Relaxed structures from a DFT study of these cases:
- an N dangling bond (backed by two Si) with added F near the interface of Si4O5N2 on Si(001)
- an N dangling bond (backed by two Si) near the interface of Si4O5N2 on Si(001)

They can include metastable forms and reference structures, such as a clean host or a free molecule. Learned potentials proposed many of the starting structures, and made any amorphous part.

A periodic cell (FH6N22O54Si154, charge -1), relaxed in r2SCAN:
237
Lattice="11.5491 0 0 0 11.5491 0 -0.5436 -0.5228 28.8671" pbc="T T T"
O 10.984 7.301 0.133
O 0.444 11.37 0.302
O 3.351 11.35 0.329
Si 9.374 3.843 0.5
Si 10.349 11.438 0.481
O 5.208 6.051 0.602
Si 4.63 7.562 0.649
Si 4.995 11.275 0.611
Si 2.205 3.6 0.673
Si 5.208 3.303 0.851
Si 9.546 7.47 0.977
Si 2.323 7.609 0.989
Si 1.892 11.376 1.116
Si 9.603 1.806 1.791
O 5.567 8.085 1.879
Si 9.604 9.595 1.944
Si 5.521 5.256 2.041
Si 1.831 5.563 2.029
Si 5.511 1.469 2.144
Si 1.868 1.848 2.236
Si 9.462 5.521 2.176
Si 5.569 9.688 2.286
Si 1.859 9.438 2.363
Si 7.618 1.734 3.249
Si 11.379 1.868 3.406
Si 7.462 5.605 3.381
Si 11.443 5.581 3.43
Si 7.66 9.66 3.373
Si 3.69 5.58 3.505
Si 11.377 9.469 3.504
Si 3.721 1.734 3.637
Si 3.718 9.585 3.737
Si 7.526 3.66 4.72
Si 7.534 7.611 4.682
Si 7.607 -0.059 4.803
Si 11.376 7.516 4.811
Si 11.381 11.458 4.779
Si 3.718 3.701 4.912
Si 11.399 3.715 4.852
Si 3.72 7.529 4.871
Si 3.652 -0.091 5.056
Si 9.424 7.541 6.133
Si 9.491 -0.102 6.189
Si 1.761 3.689 6.233
Si 5.666 3.68 6.204
Si 9.433 3.706 6.159
Si 1.752 7.542 6.184
Si 5.668 7.557 6.168
Si 5.677 11.429 6.21
Si 1.676 -0.108 6.256
Si 5.657 5.631 7.544
Si 9.423 5.634 7.537
Si 1.709 9.478 7.535
Si 5.627 9.482 7.54
Si 9.445 9.483 7.509
Si 1.725 1.787 7.611
Si 5.634 1.77 7.582
Si 9.459 1.797 7.567
Si 1.747 5.634 7.574
Si 3.682 1.751 8.911
Si 7.536 1.76 8.942
Si 3.7 5.633 8.907
Si 7.533 5.63 8.948
Si 11.353 5.633 8.925
Si 3.652 9.493 8.861
Si 7.536 9.49 8.91
Si 11.354 9.485 8.904
Si 11.363 1.78 8.959
Si 3.672 3.675 10.249
Si 3.65 7.594 10.248
Si -0.188 -0.163 10.312
Si 3.648 -0.172 10.275
Si 7.51 -0.16 10.321
Si -0.189 3.695 10.295
Si 7.507 3.681 10.278
Si -0.188 7.586 10.274
Si 7.518 7.581 10.282
Si 9.42 3.638 11.621
Si 1.758 3.652 11.631
Si 5.573 3.678 11.626
Si 9.445 7.602 11.633
Si 5.563 7.655 11.612
Si 1.749 -0.179 11.684
Si 5.543 -0.166 11.662
Si 9.439 -0.16 11.685
Si 1.733 7.554 11.652
Si 9.454 5.607 12.846
Si 5.498 5.686 12.846
Si 5.522 1.752 13.016
Si 1.727 5.578 12.959
Si 1.72 1.747 13.056
Si 9.415 1.752 13.062
Si 1.778 9.452 13.081
Si 5.581 9.518 13.116
Si 9.418 9.489 13.081
Si 7.476 5.755 14.034
Si -0.241 5.42 14.252
Si 3.653 5.668 14.316
Si -0.208 1.692 14.443
Si 7.436 1.711 14.375
Si 3.633 1.796 14.449
Si -0.181 9.402 14.399
Si 3.677 9.454 14.541
Si 7.516 9.62 14.519
Si 7.278 3.841 15.283
Si -0.173 7.344 15.531
Si 7.46 7.529 15.573
Si 3.551 3.798 15.748
Si -0.214 -0.257 15.807
Si 3.675 -0.112 15.846
Si 11.237 3.592 15.843
Si 3.671 7.464 15.889
Si 7.55 -0.014 16.061
Si 9.41 7.04 16.737
Si 9.004 3.82 16.759
Si 5.565 4.423 16.791
Si 5.718 6.774 16.945
Si 1.617 6.882 16.968
Si 1.691 0.133 17.081
H 1.676 1.632 17.074
Si 1.646 4.36 17.084
Si 5.506 -0.052 17.358
Si 9.618 -0.036 17.433
N 9.229 5.393 17.402
O 8.218 2.733 17.787
O 5.971 3.938 18.339
O 1.296 7.853 18.258
O 5.268 10.107 18.255
N 9.662 7.62 18.355
O 9.348 10.23 18.389
O 10.204 1.131 18.459
N 5.568 1.326 18.476
O 6.212 6.913 18.504
Si 6.82 2.582 18.631
O 1.925 3.671 18.552
Si 9.637 6.005 18.932
Si 9.254 8.925 19.343
Si 1.755 -0.092 19.442
O 11.08 5.462 19.437
O 3.324 8.67 19.594
Si 4.34 9.934 19.613
N 3.475 -0.112 19.688
Si 1.715 8.382 19.737
Si 4.461 1.309 19.86
Si 7.065 7.037 19.885
Si 10.79 1.305 19.993
N 0.974 1.467 19.968
Si 1.863 3.014 20.046
N 7.673 8.661 19.955
O 7.324 2.324 20.135
N 8.435 5.92 20.121
N 1.062 9.972 20.117
N 3.43 2.543 20.601
O 1.299 7.079 20.692
O 10.222 8.962 20.663
O 7.463 -0.304 20.791
O 10.457 -0.049 20.772
O 10.078 2.489 20.849
Si 0.389 5.687 20.81
H 6.086 6.798 20.945
O 5.334 9.688 20.86
O 1.257 4.277 20.96
Si 6.945 9.733 21.062
Si -0.316 10.137 21.195
Si 6.987 1.181 21.266
N 5.303 1.171 21.404
Si 8.981 5.624 21.727
N 10.71 5.836 22.022
H 2.784 0.672 22.192
Si 3.833 1.679 22.159
O 8.584 4.134 22.211
Si 9.236 2.655 22.255
O 7.981 1.629 22.46
O 8.087 6.682 22.557
O 7.318 9.261 22.579
O -0.055 10.222 22.754
F 2.268 10.212 22.775
Si 7.246 7.82 23.32
O 5.668 7.417 23.381
O 10.199 2.466 23.522
O 3.968 2.122 23.722
Si 10.962 6.132 23.709
H 1.204 4.638 23.753
Si 1.188 10.765 23.896
O 10.799 7.702 24.065
O 0.211 0.54 24.335
N 0.879 5.439 24.28
H 7.105 4.367 24.387
O 3.286 8.076 24.358
O 9.65 5.498 24.451
O 2.538 0.004 24.642
Si 4.757 7.529 24.713
Si 10.681 1.602 24.816
N 7.866 7.765 24.915
Si 3.62 1.085 25.002
N 0.949 9.46 25.046
N 7.141 4.967 25.199
Si 8.417 6.101 25.314
Si 10.985 8.761 25.287
O 5.029 0.386 25.447
O 4.65 6.058 25.427
O 9.829 9.875 25.444
Si 2.236 8.503 25.534
O 9.406 0.9 25.559
N 5.439 8.661 25.824
O -0.329 2.718 25.885
Si 1.377 5.547 25.937
Si 7.124 8.88 26.026
N 7.349 10.604 26.023
Si 5.784 5.18 26.209
O 1.843 7.064 26.198
Si 9 11.032 26.213
O 3.129 1.994 26.252
O 2.518 4.499 26.406
Si 6.015 -0.024 26.665
O 10.962 7.913 26.683
O 2.992 9.338 26.692
N 5.147 3.725 26.856
N 8.917 6.188 26.935
N 0.021 5.228 26.969
Si 3.453 3.349 27.063
Si 4.506 9.134 27.169
Si -0.353 3.566 27.256
O 6.584 1.336 27.367
O 6.351 6.083 27.446
Si 10.519 6.522 27.387
O 7.525 8.431 27.547
O 9.287 -0.502 27.823
Si 7.691 6.847 27.939
N 5.15 10.581 27.876
Si 6.111 2.781 27.969
O 9.839 3.463 28.112
O 0.712 2.861 28.246
O 4.482 7.94 28.254
H 1.26 7.321 28.501
O 7.417 3.52 28.576
N 3.205 3.062 28.779

A periodic cell (FH6N22O54Si154, charge -1), relaxed in HSE06:
237
Lattice="11.5491 0 0 0 11.5491 0 -0.5436 -0.5228 28.8671" pbc="T T T"
O 10.958 7.314 0.17
O 3.314 11.333 0.335
O 0.406 11.372 0.331
Si 10.315 11.439 0.523
Si 9.336 3.866 0.585
O 5.171 6.053 0.61
Si 4.957 11.267 0.612
Si 2.21 3.594 0.655
Si 4.599 7.565 0.657
Si 5.205 3.316 0.849
Si 9.511 7.472 0.991
Si 2.299 7.603 1.024
Si 1.86 11.369 1.131
Si 9.583 1.809 1.829
O 5.578 8.098 1.844
Si 1.811 5.546 2.038
Si 9.572 9.594 1.972
Si 5.493 1.471 2.133
Si 5.484 5.267 2.053
Si 1.853 1.851 2.231
Si 9.399 5.546 2.232
Si 5.548 9.687 2.287
Si 1.83 9.436 2.383
Si 7.594 1.733 3.264
Si 11.371 1.87 3.421
Si 7.409 5.62 3.424
Si 11.417 5.574 3.438
Si 7.63 9.664 3.392
Si 3.66 5.577 3.518
Si 11.352 9.464 3.523
Si 3.708 1.735 3.633
Si 3.701 9.577 3.74
Si 7.503 3.658 4.735
Si 7.505 7.623 4.709
Si 7.59 -0.055 4.819
Si 11.361 7.508 4.822
Si 11.371 11.457 4.788
Si 3.707 3.695 4.918
Si 11.385 3.714 4.865
Si 3.704 7.527 4.881
Si 3.645 -0.092 5.053
Si 9.409 7.537 6.142
Si 9.481 -0.103 6.195
Si 1.752 3.687 6.239
Si 5.65 3.675 6.218
Si 9.417 3.703 6.166
Si 1.739 7.539 6.191
Si 5.646 7.561 6.188
Si 5.663 11.429 6.219
Si 1.67 -0.113 6.255
Si 9.415 5.63 7.543
Si 1.706 9.477 7.537
Si 9.441 9.481 7.513
Si 1.721 1.781 7.611
Si 5.626 1.766 7.592
Si 9.452 1.794 7.574
Si 1.743 5.631 7.578
Si 5.648 5.629 7.553
Si 5.617 9.485 7.552
Si 3.675 1.744 8.914
Si 7.532 1.754 8.946
Si 3.695 5.631 8.912
Si 11.35 5.629 8.925
Si 3.645 9.491 8.867
Si 7.533 9.487 8.914
Si 11.353 9.482 8.905
Si 11.362 1.774 8.959
Si 7.528 5.626 8.953
Si 3.674 3.669 10.245
Si -0.183 -0.168 10.313
Si 3.649 -0.177 10.28
Si 7.513 -0.166 10.325
Si -0.182 3.691 10.291
Si 7.51 3.675 10.279
Si -0.183 7.582 10.271
Si 3.65 7.592 10.251
Si 7.52 7.578 10.284
Si 1.766 3.648 11.624
Si 9.429 3.631 11.614
Si 5.574 3.667 11.62
Si 9.453 7.599 11.629
Si 5.566 7.652 11.61
Si 1.754 -0.187 11.687
Si 5.547 -0.175 11.663
Si 9.446 -0.167 11.684
Si 1.737 7.551 11.653
Si 9.47 5.601 12.834
Si 5.501 5.676 12.831
Si 1.736 1.746 13.046
Si 5.531 1.745 13.012
Si 1.744 5.573 12.952
Si 9.431 1.748 13.054
Si 1.785 9.446 13.086
Si 5.591 9.509 13.117
Si 9.433 9.482 13.078
Si 7.484 5.745 14.004
Si -0.221 5.414 14.238
Si 3.67 5.661 14.313
Si -0.185 1.686 14.429
Si 7.452 1.704 14.359
Si 3.644 1.79 14.445
Si -0.171 9.401 14.408
Si 3.688 9.443 14.542
Si 7.534 9.611 14.512
Si 7.303 3.838 15.26
Si -0.151 7.33 15.524
Si 7.482 7.506 15.543
Si 3.578 3.793 15.744
Si -0.183 -0.246 15.807
Si 3.679 -0.118 15.838
Si -0.281 3.585 15.82
Si 3.698 7.45 15.889
Si 7.584 -0.016 16.042
Si 9.038 3.799 16.728
Si 9.425 6.995 16.71
Si 5.6 4.422 16.776
Si 5.759 6.772 16.942
Si 1.641 6.866 16.964
Si 1.711 0.12 17.104
H 1.699 1.62 17.077
Si 1.67 4.348 17.076
Si 5.534 -0.058 17.315
Si 9.65 -0.036 17.436
N 9.27 5.356 17.395
O 8.25 2.692 17.727
O 5.306 10.094 18.195
O 6.018 3.917 18.311
N 9.661 7.587 18.306
O 1.326 7.822 18.258
O 9.36 10.19 18.306
N 5.606 1.317 18.433
O 10.217 1.071 18.528
O 1.934 3.655 18.543
O 6.293 6.941 18.484
Si 6.864 2.559 18.589
Si 9.675 5.995 18.918
Si 9.378 8.918 19.31
Si 1.795 -0.135 19.481
O 11.113 5.471 19.451
O 3.373 8.648 19.544
N 3.531 -0.129 19.641
Si 4.387 9.912 19.553
Si 1.75 8.378 19.728
Si 4.501 1.293 19.808
Si 7.149 7.067 19.866
N 1.011 1.44 19.973
Si 1.877 2.989 20.032
N 7.797 8.668 19.972
Si 10.836 1.239 20.051
O 7.385 2.303 20.086
N 8.485 5.922 20.12
N 1.159 9.946 20.173
O 10.484 8.936 20.46
N 3.45 2.506 20.572
O 1.372 7.055 20.693
O 7.521 -0.306 20.792
Si 0.434 5.689 20.812
O 5.403 9.675 20.785
O 10.537 -0.08 20.888
O 10.129 2.445 20.891
H 6.151 6.845 20.915
O 1.281 4.26 20.952
Si 7.009 9.729 21.036
Si 7.031 1.18 21.224
N 5.353 1.173 21.343
Si -0.226 10.125 21.397
Si 9.023 5.635 21.724
N 10.753 5.856 22.04
Si 3.879 1.635 22.092
H 2.913 0.543 22.158
O 8.645 4.137 22.201
Si 9.252 2.644 22.257
O 7.973 1.653 22.446
O 8.106 6.676 22.561
O 7.288 9.254 22.571
O 0.926 10.742 22.551
F 10.385 9.684 22.671
Si 7.245 7.814 23.298
O 5.667 7.399 23.371
O 10.166 2.418 23.564
O 3.997 2.116 23.654
Si 10.976 6.094 23.736
H 1.237 4.599 23.767
Si 1.111 10.995 24.121
O 10.871 7.629 24.226
N 0.876 5.373 24.305
O 3.281 8.103 24.305
H 7.122 4.376 24.395
O 9.634 5.482 24.437
O 2.606 0.001 24.48
O 0.126 0.602 24.7
Si 4.747 7.522 24.688
Si 3.66 1.123 24.939
N 7.85 7.769 24.905
Si 10.521 1.681 24.954
N 0.922 9.523 25.019
N 7.146 4.976 25.205
Si 8.421 6.116 25.305
O 5.005 0.371 25.436
O 4.645 6.058 25.415
Si 10.973 8.785 25.354
Si 2.222 8.532 25.472
O 9.822 9.905 25.502
O 9.257 0.928 25.634
N 5.407 8.647 25.816
Si 1.375 5.564 25.942
O 10.991 2.835 25.982
Si 7.089 8.861 26.022
N 7.306 10.582 26.042
O 1.816 7.101 26.128
O 3.103 2.027 26.158
Si 5.782 5.181 26.201
Si 8.941 11.026 26.267
O 2.522 4.531 26.433
O 2.972 9.37 26.626
Si 5.974 -0.046 26.673
N 5.143 3.718 26.841
O 10.983 8.012 26.791
N 8.938 6.239 26.921
Si 3.446 3.35 27.043
N 0.035 5.302 27.003
Si 4.465 9.122 27.154
Si -0.384 3.667 27.344
O 6.518 1.315 27.371
O 6.356 6.063 27.449
Si 10.525 6.589 27.422
O 7.48 8.42 27.544
Si 7.689 6.845 27.93
N 5.101 10.563 27.871
O 9.23 11.042 27.871
Si 6.105 2.778 27.965
O 0.737 2.889 28.204
O 4.389 7.928 28.231
O 9.912 3.641 28.335
O 7.454 3.462 28.528
H 1.254 7.305 28.526
N 3.209 3.032 28.752
